Relaxed structures from a DFT study of these cases:
- Mo(C6H6)2 adsorbed on a full inhibitor layer of acetic acid (bound by AcOH + OH* → C2H3O2* + H2O; 3.4 per nm²) on amorphous SiO2 with 4.1 OH per nm²
- the reaction [C2H3O2]* + Mo(C6H6)2 → [C2H3O2]Mo(C6H6)* + C6H6 at a full inhibitor layer of acetic acid (bound by AcOH + OH* → C2H3O2* + H2O; 3.4 per nm²) on amorphous SiO2 with 4.1 OH per nm²
- the reaction O-H* + Mo(C6H6)2 → O-Mo(C6H6)(C6H6·H)* at a full inhibitor layer of acetic acid (bound by AcOH + OH* → C2H3O2* + H2O; 3.4 per nm²) on amorphous SiO2 with 4.1 OH per nm²
- Mo(C6H6)2 adsorbed on a full inhibitor layer of acetic acid (bound by AcOH + OH* → C2H3O2* + H2O; 3.4 per nm²), less one molecule per cell, on amorphous SiO2 with 4.1 OH per nm²
- the reaction O-H* + Mo(C6H6)2 → O-Mo(C6H6)(C6H6·H)* at a full inhibitor layer of acetic acid (bound by AcOH + OH* → C2H3O2* + H2O; 3.4 per nm²), less one molecule per cell, on amorphous SiO2 with 4.1 OH per nm²
- the reaction [C2H3O2]* + Mo(C6H6)2 → [C2H3O2]Mo(C6H6)* + C6H6 at a full inhibitor layer of acetic acid (bound by AcOH + OH* → C2H3O2* + H2O; 3.4 per nm²), less one molecule per cell, on amorphous SiO2 with 4.1 OH per nm²

They can include metastable forms and reference structures, such as a clean host or a free molecule. Learned potentials proposed many of the starting structures, and made any amorphous part.

A slab (C22H34MoO65Si29), relaxed in r2SCAN+rVV10 with the first 34 atoms held:
151
Lattice="12.0481 0 0 -0.1842 12.0409 0 0 0 30" pbc="T T F"
H 6.495 8.504 6
H 1.397 2.37 6.221
H 5.891 4.253 6.189
H 11.44 11.547 6.236
O 0.269 11.591 6.618
O 0.771 2.226 6.933
O 8.161 3.645 7.092
H 10.633 4.226 7.212
Si 6.606 3.958 7.436
Si 6.571 8.685 7.449
Si 0.771 0.764 7.654
O 7.192 10.182 7.744
H 2.94 4.14 7.884
Si 9.444 3.98 8.027
O 5.941 2.668 8.148
O 7.549 7.546 8.092
O 5.076 8.57 8.086
O 2.237 0.405 8.21
O 6.488 5.182 8.481
O 9.145 0.083 8.704
O 11.695 0.874 8.784
O 9.067 5.368 8.81
O 3.884 10.753 8.875
O 9.703 2.679 8.951
Si 7.654 6.183 8.968
Si 7.948 10.878 9.001
Si 3.326 0.06 9.346
Si 10.2 1.178 9.301
Si 4.285 9.267 9.312
O 8.806 9.659 9.647
O 2.968 8.441 9.835
O 6.863 11.426 10.101
O 5.329 9.28 10.562
O 2.308 11.819 10.685
Si 3.009 4.299 9.326
O 3.026 5.895 9.445
O 4.474 1.164 9.661
Si 5.355 2.52 9.659
O 4.371 3.744 9.99
O 1.796 3.607 10.153
O 7.342 6.406 10.547
Si 2.858 7.019 10.561
O 6.532 2.665 10.779
O 10.312 1.074 10.908
O 1.403 6.79 11.239
Si 9.202 9.459 11.214
O 11.732 3.243 11.549
O 10.704 9.951 11.47
O 4.129 7.028 11.578
O 9.056 3.174 11.736
Si 1.298 3.309 11.666
O 8.987 7.956 11.745
Si 7.107 11.471 11.709
Si 10.451 2.345 11.913
Si 4.959 8.404 11.918
Si 7.602 2.485 11.974
Si 7.657 7.055 11.999
Si 1.98 0.283 12.129
O 7.844 0.891 12.103
O 8.233 10.404 12.084
O 1.964 1.925 12.222
O 0.28 11.828 12.267
O 6.395 7.968 12.495
O 1.659 4.587 12.638
Si 1.137 6.141 12.699
O 5.871 11.161 12.706
Si 11.428 10.598 12.76
O 3.967 9.223 12.892
O 7.915 6.001 13.199
O 11.656 6.207 13.241
O 2.714 11.571 13.221
O 0.276 9.385 13.334
O 10.695 1.832 13.426
O 7.172 2.938 13.481
O 1.914 7.165 13.706
O 10.341 11.235 13.814
Si 3.322 10.264 13.963
Si 5.853 11.356 14.335
Si 10.211 0.665 14.426
H 5.548 5.789 14.43
Si 1.142 8.468 14.355
O 6.061 0.9 14.588
Si 7.311 1.889 14.717
O 8.686 1.042 14.803
Si 8.203 6.314 14.798
Si 11.222 6.555 14.794
H 4.144 6.821 14.813
O 9.694 6.975 14.829
O 2.28 9.455 14.91
O 4.49 10.781 14.928
H 1.87 3.556 14.993
O 7.165 10.594 14.967
O 0.975 0.206 15.211
C 5.085 6.418 15.189
O 7.235 7.589 15.233
H 0.282 2.877 15.34
O 0.061 7.804 15.364
H 4.566 2.966 15.507
O 11.539 5.188 15.643
C 5.951 7.561 15.649
C 1.107 3.439 15.767
O 8.036 5.149 15.837
O 10.954 0.709 15.907
C 0.17 0.24 16.108
H 4.846 5.813 16.067
O 7.194 2.643 16.152
C 0.686 4.807 16.203
H 8.914 9.287 16.154
C 7.403 10.791 16.3
O 5.541 8.437 16.366
C 4.806 2.787 16.558
H 1.561 2.907 16.601
H 4.701 1.712 16.723
H 9.457 10.898 16.662
C 6.208 3.201 16.842
C 8.665 10.153 16.761
O 1.304 5.515 16.946
O 6.68 11.485 16.97
H 4.13 3.348 17.197
H 9.123 3.18 17.29
H 9.928 7.68 17.378
C 0.219 11.813 17.503
H 11.332 2.502 17.637
H 11.798 10.829 17.608
O 6.495 4.005 17.716
H 1.285 11.707 17.684
H 7.446 7.912 17.775
H 8.583 9.902 17.816
Mo 8.424 5.114 17.916
C 9.421 7.077 18.119
H 11.981 0.427 18.236
H 11.427 4.106 18.284
C 9.452 3.243 18.355
C 8.045 7.289 18.43
C 10.965 3.131 18.463
H 11.232 6.081 18.778
C 10.161 6.159 18.914
H 7.648 2.178 18.983
C 8.699 2.329 19.195
C 7.354 6.443 19.32
H 6.283 6.536 19.437
C 11.464 2.558 19.75
C 9.494 5.445 19.943
H 0.473 2.666 19.974
C 8.088 5.482 20.085
C 9.249 1.729 20.279
H 10.043 4.689 20.492
C 10.649 1.901 20.59
H 7.584 4.832 20.786
H 8.635 1.117 20.929
H 11.039 1.476 21.509

A slab (C10H22O65Si29), relaxed in r2SCAN+rVV10 with the first 34 atoms held:
126
Lattice="12.0481 0 0 -0.1842 12.0409 0 0 0 27.5" pbc="T T F"
H 6.495 8.504 6
H 1.397 2.37 6.221
H 5.891 4.253 6.189
H 11.44 11.547 6.235
O 0.269 11.591 6.618
O 0.771 2.226 6.933
O 8.161 3.645 7.092
H 10.633 4.226 7.212
Si 6.606 3.958 7.436
Si 6.571 8.685 7.449
Si 0.771 0.764 7.654
O 7.192 10.182 7.743
H 2.94 4.14 7.884
Si 9.444 3.98 8.027
O 5.941 2.668 8.148
O 7.549 7.546 8.092
O 5.076 8.57 8.086
O 2.237 0.405 8.21
O 6.488 5.182 8.481
O 9.145 0.083 8.704
O 11.695 0.874 8.784
O 9.067 5.368 8.81
O 3.884 10.753 8.875
O 9.703 2.679 8.951
Si 7.654 6.183 8.968
Si 7.948 10.878 9
Si 3.326 0.06 9.347
Si 10.2 1.178 9.301
Si 4.285 9.267 9.312
O 8.806 9.659 9.647
O 2.968 8.441 9.835
O 6.863 11.426 10.101
O 5.329 9.28 10.562
O 2.308 11.819 10.685
Si 3.013 4.299 9.328
O 3.02 5.894 9.459
O 4.472 1.162 9.658
Si 5.355 2.515 9.655
O 4.38 3.745 9.991
O 1.802 3.591 10.14
O 7.306 6.451 10.52
Si 2.849 7.02 10.574
O 6.55 2.623 10.753
O 10.343 1.115 10.91
Si 9.191 9.474 11.219
O 1.41 6.769 11.282
O 10.667 10.016 11.511
O 11.749 3.292 11.565
O 4.132 7.033 11.582
Si 1.322 3.319 11.667
O 9.003 7.959 11.735
Si 7.107 11.488 11.71
O 9.043 3.191 11.76
Si 10.462 2.391 11.915
Si 4.969 8.399 11.921
Si 7.604 2.456 11.962
Si 7.659 7.077 11.958
Si 1.999 0.292 12.135
O 7.929 0.876 12.078
O 8.172 10.361 12.092
O 1.974 1.926 12.21
O 0.304 11.829 12.309
O 6.406 7.957 12.52
O 1.756 4.576 12.624
O 5.867 11.282 12.733
Si 1.218 6.112 12.765
Si 11.391 10.654 12.807
O 3.993 9.248 12.884
O 7.963 5.922 13.042
O 2.762 11.604 13.227
O 10.714 1.887 13.427
O 7.04 2.861 13.427
O 11.753 6.072 13.378
O 0.181 9.413 13.413
O 1.937 7.256 13.681
O 10.31 11.326 13.85
Si 3.356 10.285 13.957
Si 1.138 8.509 14.359
Si 5.9 11.365 14.373
Si 10.201 0.772 14.458
Si 8.495 5.816 14.555
H 5.167 4.208 14.703
O 6.138 0.857 14.82
Si 7.284 1.99 14.786
O 9.028 4.308 14.812
O 9.714 6.868 14.81
O 8.691 1.18 14.868
Si 11.285 6.528 14.875
O 2.273 9.515 14.895
O 7.217 10.499 14.87
O 4.544 10.733 14.943
O 0.976 0.346 15.207
H 4.473 2.687 15.241
O 0.1 7.805 15.405
O 7.235 6.28 15.532
C 4.812 3.667 15.582
O 1.573 4.985 15.57
H 9.299 4.19 15.733
O 10.958 0.827 15.935
H 9.613 10.15 15.926
H 3.98 4.203 16.028
O 11.444 5.304 15.985
H 8.708 8.671 16.009
C 0.194 0.424 16.12
O 7.062 2.899 16.121
C 0.592 4.713 16.217
C 7.526 10.431 16.2
C 8.783 9.667 16.445
C 5.924 3.522 16.576
C 7.471 6.315 16.879
O 6.831 10.942 17.038
H 11.738 3.048 17.175
C 0.524 3.732 17.338
O 8.496 5.872 17.335
H 5.409 6.579 17.313
H 1.462 3.191 17.421
H 6.378 8.044 17.423
C 0.484 0.07 17.541
H 8.98 9.605 17.511
C 6.371 6.972 17.637
O 5.902 3.935 17.699
H 1.37 12.004 17.688
H 11.858 11.158 17.76
H 0.06 0.806 18.223
H 0.316 4.267 18.267
H 6.51 6.806 18.7

A slab (C16H28MoO65Si29), relaxed in r2SCAN+rVV10 with the first 34 atoms held:
139
Lattice="12.0481 0 0 -0.1842 12.0409 0 0 0 30" pbc="T T F"
H 6.495 8.504 6
H 1.397 2.37 6.221
H 5.891 4.253 6.189
H 11.44 11.547 6.235
O 0.269 11.591 6.618
O 0.771 2.226 6.933
O 8.161 3.645 7.092
H 10.633 4.226 7.212
Si 6.606 3.958 7.436
Si 6.571 8.685 7.449
Si 0.771 0.764 7.654
O 7.192 10.182 7.744
H 2.94 4.14 7.884
Si 9.444 3.98 8.027
O 5.941 2.668 8.148
O 7.549 7.546 8.092
O 5.076 8.57 8.086
O 2.237 0.405 8.21
O 6.488 5.182 8.481
O 9.145 0.083 8.704
O 11.695 0.874 8.784
O 9.067 5.368 8.81
O 3.884 10.753 8.875
O 9.703 2.679 8.951
Si 7.654 6.183 8.968
Si 7.948 10.878 9.001
Si 3.326 0.06 9.346
Si 10.2 1.178 9.301
Si 4.285 9.267 9.312
O 8.806 9.659 9.647
O 2.968 8.441 9.835
O 6.863 11.426 10.101
O 5.329 9.28 10.562
O 2.308 11.819 10.685
Si 3.002 4.295 9.327
O 3.001 5.891 9.458
O 4.472 1.164 9.66
Si 5.353 2.52 9.658
O 4.372 3.747 9.987
O 1.793 3.577 10.136
O 7.302 6.46 10.515
Si 2.847 7.019 10.573
O 6.538 2.645 10.77
O 10.329 1.106 10.911
Si 9.202 9.48 11.216
O 1.409 6.773 11.286
O 10.687 10 11.504
O 11.741 3.273 11.576
O 4.138 7.026 11.571
Si 1.316 3.307 11.665
O 9.001 7.969 11.736
Si 7.107 11.488 11.709
O 9.039 3.184 11.778
Si 10.453 2.374 11.926
Si 4.967 8.394 11.917
Si 7.588 2.473 11.984
Si 7.659 7.084 11.95
Si 1.998 0.283 12.137
O 7.892 0.889 12.092
O 8.198 10.384 12.088
O 1.968 1.916 12.214
O 0.305 11.82 12.326
O 6.406 7.958 12.521
O 1.749 4.567 12.615
O 5.871 11.244 12.726
Si 1.217 6.103 12.763
Si 11.401 10.631 12.812
O 3.975 9.238 12.866
O 7.984 5.918 13.014
O 2.75 11.596 13.24
O 10.706 1.857 13.436
O 11.75 6.061 13.375
O 0.19 9.387 13.414
O 7.048 2.887 13.463
O 1.94 7.233 13.689
O 10.303 11.29 13.841
Si 3.349 10.268 13.952
Si 1.142 8.487 14.367
Si 5.894 11.352 14.363
Si 10.186 0.727 14.453
Si 8.482 5.832 14.537
O 6.094 0.861 14.769
O 8.668 1.125 14.836
Si 7.275 1.955 14.778
O 8.987 4.321 14.831
O 9.718 6.852 14.823
Si 11.288 6.509 14.874
O 2.286 9.484 14.899
O 7.207 10.528 14.891
O 4.545 10.706 14.93
O 7.19 6.359 15.439
O 0.104 7.779 15.412
H 9.22 9.105 15.386
O 0.694 12.031 15.391
O 1.564 4.965 15.56
H 9.415 4.246 15.692
O 10.91 0.804 15.943
O 11.43 5.264 15.971
O 7.089 2.88 16.142
C 0.062 0.231 16.242
C 0.582 4.662 16.187
C 7.595 10.238 16.163
C 8.942 9.636 16.292
H 9.697 10.413 16.462
C 7.286 6.385 16.787
H 3.229 0.043 16.885
H 5.179 6.693 16.95
H 11.704 2.975 17.089
H 8.97 8.961 17.148
O 6.86 10.479 17.136
H 1.434 3.063 17.297
C 0.508 3.632 17.263
H 6.159 8.098 17.346
H 3.426 9.634 17.31
C 6.839 2.329 17.351
O 8.26 5.947 17.357
C 6.099 7.009 17.442
O 6.706 1.116 17.468
C 0.02 11.997 17.703
C 3.454 11.754 17.833
H 0.951 11.476 17.904
H 11.212 11.416 18.049
C 3.659 10.355 18.084
H 0.342 4.13 18.221
H 0.187 0.896 18.257
H 5.839 3.952 18.258
Mo 5.528 11.455 18.308
C 6.697 3.303 18.459
H 7.569 3.956 18.52
H 6.088 6.76 18.5
H 3.887 1.721 18.631
C 3.968 0.66 18.852
C 4.242 9.932 19.308
H 6.539 2.766 19.39
H 4.484 8.886 19.455
C 4.61 0.246 20.049
C 4.7 10.899 20.253
H 4.946 0.976 20.775
H 5.236 10.582 21.14

A slab (C20H32MoO64Si29), relaxed in r2SCAN+rVV10 with the first 34 atoms held:
146
Lattice="12.0481 0 0 -0.1842 12.0409 0 0 0 27.5" pbc="T T F"
H 6.495 8.504 6
H 1.397 2.37 6.221
H 5.891 4.253 6.189
H 11.44 11.547 6.235
O 0.269 11.591 6.618
O 0.771 2.226 6.933
O 8.161 3.645 7.092
H 10.633 4.226 7.212
Si 6.606 3.958 7.436
Si 6.571 8.685 7.449
Si 0.771 0.764 7.654
O 7.192 10.182 7.743
H 2.94 4.14 7.884
Si 9.444 3.98 8.027
O 5.941 2.668 8.148
O 7.549 7.546 8.092
O 5.076 8.57 8.086
O 2.237 0.405 8.21
O 6.488 5.182 8.481
O 9.145 0.083 8.704
O 11.695 0.874 8.784
O 9.067 5.368 8.81
O 3.884 10.753 8.875
O 9.703 2.679 8.951
Si 7.654 6.183 8.968
Si 7.948 10.878 9
Si 3.326 0.06 9.347
Si 10.2 1.178 9.301
Si 4.285 9.267 9.312
O 8.806 9.659 9.647
O 2.968 8.441 9.835
O 6.863 11.426 10.101
O 5.329 9.28 10.562
O 2.308 11.819 10.685
Si 3 4.296 9.329
O 2.995 5.891 9.475
O 4.471 1.164 9.66
Si 5.354 2.52 9.659
O 4.369 3.746 9.987
O 1.786 3.59 10.14
O 7.313 6.462 10.521
Si 2.853 7.026 10.583
O 6.535 2.651 10.771
O 10.344 1.098 10.905
Si 9.214 9.48 11.21
O 1.418 6.807 11.314
O 10.708 9.996 11.464
O 11.741 3.276 11.584
O 4.143 7.035 11.582
Si 1.311 3.308 11.667
O 9.021 7.967 11.734
Si 7.111 11.479 11.714
O 9.047 3.169 11.756
Si 10.459 2.358 11.935
Si 4.976 8.406 11.919
Si 7.6 2.461 11.973
Si 7.677 7.091 11.957
Si 2.013 0.285 12.138
O 7.9 0.88 12.065
O 8.204 10.373 12.085
O 1.977 1.916 12.195
O 0.334 11.803 12.377
O 6.417 7.969 12.517
O 1.751 4.572 12.623
Si 1.214 6.105 12.767
Si 11.413 10.595 12.791
O 5.891 11.242 12.758
O 3.991 9.236 12.891
O 7.969 5.945 13.047
O 2.776 11.608 13.241
O 0.226 9.335 13.344
O 10.737 1.801 13.415
O 11.758 6.063 13.395
O 7.067 2.855 13.46
O 1.954 7.177 13.759
O 10.317 11.223 13.819
Si 3.366 10.281 13.964
H 5.448 6.477 14.145
H 5.524 4.726 14.239
Si 1.147 8.479 14.363
Si 5.908 11.361 14.4
Si 10.269 0.673 14.475
O 9.287 4.234 14.519
Si 8.592 5.682 14.508
H 0.851 2.565 14.671
O 6.138 0.864 14.815
O 8.712 1.043 14.782
Si 7.355 1.913 14.766
C 5.284 5.628 14.807
Si 11.305 6.495 14.903
O 9.726 6.804 14.874
O 2.268 9.511 14.888
O 7.177 10.462 14.949
O 4.545 10.725 14.958
H 4.248 5.593 15.126
C 1.627 2.474 15.422
H 9.47 3.843 15.407
O 0.089 7.81 15.409
H 2.038 4.589 15.522
H 1.474 0.298 15.627
O 7.512 5.875 15.718
O 11.104 0.64 15.833
C 2.37 3.606 15.84
H 9.488 9.671 15.757
C 1.997 1.191 15.949
O 11.694 5.256 15.916
C 6.181 5.737 15.995
O 7.209 2.82 16.128
C 7.612 10.549 16.244
H 11.58 1.389 16.25
H 8.324 8.57 16.469
C 8.717 9.588 16.523
C 3.097 1.083 16.83
C 3.357 3.53 16.856
O 9.241 3.27 16.965
O 7.125 11.322 17.027
C 8.062 3.044 17.149
O 5.835 5.738 17.143
H 3.858 4.418 17.217
H 3.34 0.114 17.257
C 11.665 5.171 17.27
C 3.708 2.244 17.366
H 9.127 9.778 17.511
Mo 1.539 2.518 17.667
H 9.756 6.004 17.681
H 11.076 7.174 17.735
O 0.25 4.31 17.838
C 10.796 6.149 17.988
H 4.474 2.15 18.125
H 10.752 1.185 18.221
C 7.394 3.01 18.473
H 6.547 3.698 18.458
H 0.58 11.823 18.459
H 7.006 2.003 18.639
C 11.577 1.563 18.814
C 0.699 0.769 18.905
H 10.885 5.99 19.058
H 8.095 3.28 19.257
C 1.794 1.337 19.585
H 2.719 0.786 19.708
C 11.291 2.539 19.846
C 1.616 2.656 20.093
H 10.267 2.823 20.053
C 0.296 3.088 20.491
H 2.479 3.146 20.531
H 0.179 3.849 21.254

A slab (C20H32MoO64Si29), relaxed in r2SCAN+rVV10 with the first 34 atoms held:
146
Lattice="12.0481 0 0 -0.1842 12.0409 0 0 0 27.5" pbc="T T F"
H 6.495 8.504 6
H 1.397 2.37 6.221
H 5.891 4.253 6.189
H 11.44 11.547 6.235
O 0.269 11.591 6.618
O 0.771 2.226 6.933
O 8.161 3.645 7.092
H 10.633 4.226 7.212
Si 6.606 3.958 7.436
Si 6.571 8.685 7.449
Si 0.771 0.764 7.654
O 7.192 10.182 7.743
H 2.94 4.14 7.884
Si 9.444 3.98 8.027
O 5.941 2.668 8.148
O 7.549 7.546 8.092
O 5.076 8.57 8.086
O 2.237 0.405 8.21
O 6.488 5.182 8.481
O 9.145 0.083 8.704
O 11.695 0.874 8.784
O 9.067 5.368 8.81
O 3.884 10.753 8.875
O 9.703 2.679 8.951
Si 7.654 6.183 8.968
Si 7.948 10.878 9
Si 3.326 0.06 9.347
Si 10.2 1.178 9.301
Si 4.285 9.267 9.312
O 8.806 9.659 9.647
O 2.968 8.441 9.835
O 6.863 11.426 10.101
O 5.329 9.28 10.562
O 2.308 11.819 10.685
Si 2.991 4.3 9.332
O 2.974 5.895 9.481
O 4.468 1.168 9.662
Si 5.348 2.526 9.656
O 4.366 3.754 9.981
O 1.789 3.589 10.157
O 7.317 6.458 10.522
Si 2.844 7.029 10.592
O 6.528 2.665 10.768
O 10.333 1.093 10.904
Si 9.214 9.482 11.214
O 1.419 6.811 11.34
O 10.704 9.999 11.481
O 11.736 3.269 11.576
O 4.142 7.033 11.582
O 9.042 3.173 11.741
Si 1.304 3.312 11.682
O 9.014 7.972 11.74
Si 7.112 11.482 11.709
Si 10.451 2.359 11.926
Si 4.974 8.403 11.917
Si 7.593 2.475 11.966
Si 7.674 7.086 11.96
Si 2.014 0.292 12.137
O 7.875 0.891 12.063
O 8.219 10.394 12.09
O 1.978 1.924 12.221
O 0.33 11.82 12.346
O 6.417 7.974 12.508
O 1.725 4.572 12.65
O 5.888 11.22 12.743
Si 1.2 6.112 12.797
Si 11.442 10.598 12.788
O 3.982 9.238 12.882
O 7.955 5.942 13.053
O 0.284 9.351 13.31
O 2.76 11.611 13.258
O 10.722 1.793 13.401
O 11.746 6.103 13.42
O 7.073 2.873 13.457
O 1.957 7.173 13.79
O 10.399 11.228 13.876
Si 3.359 10.275 13.964
Si 1.149 8.485 14.372
Si 5.904 11.353 14.379
Si 10.258 0.68 14.469
O 9.368 4.22 14.463
Si 8.617 5.643 14.492
O 8.685 1.007 14.739
Si 7.338 1.899 14.737
O 6.109 0.862 14.771
Si 11.28 6.537 14.936
O 9.691 6.814 14.86
O 2.28 9.504 14.905
O 7.196 10.484 14.935
H 5.153 7.14 14.958
H 6.699 7.988 15.036
O 4.552 10.711 14.951
H 9.533 3.794 15.329
O 0.055 7.869 15.403
C 5.962 7.451 15.631
O 7.509 5.564 15.679
H 9.576 9.859 15.714
O 11.053 0.782 15.869
O 11.706 5.287 15.93
O 7.207 2.737 16.142
C 7.648 10.606 16.219
H 3.45 4.526 16.253
C 6.525 6.245 16.287
H 5.526 8.108 16.384
H 10.734 1.469 16.467
H 8.515 8.684 16.453
C 8.822 9.731 16.49
H 2.562 6.828 16.665
O 9.298 2.988 16.897
O 7.116 11.347 17.007
C 8.104 2.864 17.127
C 11.325 5.295 17.246
C 3.175 4.82 17.262
O 6.05 5.733 17.299
H 0.162 3.347 17.388
C 2.745 6.154 17.492
H 9.233 9.954 17.47
O 10.606 6.162 17.675
C 11.895 4.166 18.03
H 3.947 2.988 18.144
C 3.53 3.969 18.337
H 6.599 9.222 18.446
C 7.49 2.833 18.475
H 6.694 3.583 18.527
H 7.023 1.854 18.611
H 0.726 4.538 18.561
H 8.583 7.679 18.565
Mo 4.551 5.89 18.705
H 11.163 3.837 18.762
C 2.479 6.574 18.845
H 2.097 7.57 19.036
C 6.553 8.304 19.023
C 7.659 7.454 19.079
H 8.239 3.007 19.242
C 3.276 4.403 19.687
C 5.385 8.031 19.741
H 8.369 5.571 19.811
C 7.538 6.269 19.803
H 4.594 8.772 19.761
C 2.63 5.648 19.907
H 3.495 3.746 20.52
C 6.379 5.965 20.519
C 5.292 6.887 20.585
H 2.457 5.982 20.925
H 6.354 5.079 21.144
H 4.582 6.852 21.4

A slab (C20H32MoO64Si29), relaxed in r2SCAN+rVV10 with the first 34 atoms held:
146
Lattice="12.0481 0 0 -0.1842 12.0409 0 0 0 27.5" pbc="T T F"
H 6.495 8.504 6
H 1.397 2.37 6.221
H 5.891 4.253 6.189
H 11.44 11.547 6.235
O 0.269 11.591 6.618
O 0.771 2.226 6.933
O 8.161 3.645 7.092
H 10.633 4.226 7.212
Si 6.606 3.958 7.436
Si 6.571 8.685 7.449
Si 0.771 0.764 7.654
O 7.192 10.182 7.743
H 2.94 4.14 7.884
Si 9.444 3.98 8.027
O 5.941 2.668 8.148
O 7.549 7.546 8.092
O 5.076 8.57 8.086
O 2.237 0.405 8.21
O 6.488 5.182 8.481
O 9.145 0.083 8.704
O 11.695 0.874 8.784
O 9.067 5.368 8.81
O 3.884 10.753 8.875
O 9.703 2.679 8.951
Si 7.654 6.183 8.968
Si 7.948 10.878 9
Si 3.326 0.06 9.347
Si 10.2 1.178 9.301
Si 4.285 9.267 9.312
O 8.806 9.659 9.647
O 2.968 8.441 9.835
O 6.863 11.426 10.101
O 5.329 9.28 10.562
O 2.308 11.819 10.685
Si 2.997 4.298 9.332
O 2.995 5.893 9.475
O 4.469 1.165 9.661
Si 5.351 2.522 9.655
O 4.368 3.749 9.987
O 1.792 3.593 10.157
O 7.313 6.464 10.514
Si 2.851 7.027 10.585
O 6.536 2.657 10.761
O 10.331 1.092 10.905
Si 9.209 9.494 11.215
O 1.413 6.805 11.307
O 10.69 10.03 11.495
O 11.735 3.259 11.574
O 4.141 7.034 11.585
Si 1.303 3.307 11.68
O 9.03 7.977 11.726
Si 7.1 11.482 11.713
O 9.042 3.171 11.759
Si 10.45 2.352 11.931
Si 7.695 7.09 11.943
Si 4.984 8.4 11.926
Si 7.594 2.465 11.964
Si 2.011 0.286 12.14
O 7.889 0.884 12.063
O 8.194 10.381 12.093
O 1.981 1.922 12.221
O 0.321 11.829 12.357
O 6.427 7.95 12.506
O 1.706 4.576 12.646
O 5.871 11.253 12.745
Si 1.17 6.117 12.76
Si 11.422 10.617 12.81
O 3.993 9.239 12.885
O 8.029 5.917 12.99
O 0.247 9.36 13.339
O 2.744 11.592 13.258
O 10.714 1.804 13.415
O 7.038 2.865 13.441
O 11.702 6.127 13.353
H 5.51 5.172 13.494
O 1.927 7.169 13.76
O 10.382 11.252 13.899
Si 3.357 10.261 13.972
H 4.112 5.798 14.396
Si 1.13 8.476 14.37
Si 5.888 11.366 14.388
Si 10.234 0.702 14.492
C 5.114 5.39 14.489
Si 8.541 5.67 14.5
O 9.19 4.198 14.584
Si 7.314 1.923 14.746
O 6.095 0.876 14.796
O 8.667 1.051 14.762
Si 11.278 6.499 14.899
O 9.687 6.75 14.916
O 2.27 9.484 14.901
O 7.168 10.484 14.922
H 5.109 4.445 15.031
O 4.528 10.74 14.96
C 6.01 6.377 15.161
H 9.464 3.838 15.446
O 5.736 7.512 15.422
O 0.047 7.825 15.397
O 7.255 5.866 15.492
O 11.776 5.202 15.792
H 9.452 9.605 15.831
O 11.011 0.826 15.901
O 7.121 2.823 16.12
C 7.579 10.522 16.227
H 8.177 8.502 16.305
H 3.134 6.578 16.368
H 10.586 1.421 16.53
C 8.606 9.484 16.51
O 9.172 2.986 17.013
H 0.116 3.06 17.049
O 7.129 11.322 17.007
C 7.961 3.062 17.135
H 4.387 4.526 17.106
C 11.48 5.08 17.123
C 3.017 6.197 17.376
H 5.525 8.861 17.398
H 8.931 9.546 17.544
C 0.108 3.905 17.737
O 10.758 5.869 17.676
C 3.738 5.049 17.798
H 1.148 4.177 17.931
H 7.035 6.945 17.931
H 1.615 7.747 17.97
H 6.643 4.342 18.198
C 2.16 6.865 18.288
C 7.258 3.454 18.383
C 5.546 8.452 18.399
H 6.578 2.652 18.676
H 11.673 3.65 18.675
C 6.389 7.355 18.699
C 3.611 4.577 19.13
H 7.978 3.654 19.171
Mo 4.232 6.767 19.206
H 4.048 9.82 19.161
C 4.7 8.988 19.399
H 4.164 3.702 19.451
C 2.033 6.393 19.619
C 2.76 5.252 20.043
C 6.381 6.792 20
H 7.026 5.953 20.233
H 1.391 6.918 20.316
C 4.692 8.426 20.699
C 5.532 7.326 21
H 2.668 4.898 21.063
H 4.033 8.829 21.46
H 5.52 6.89 21.992
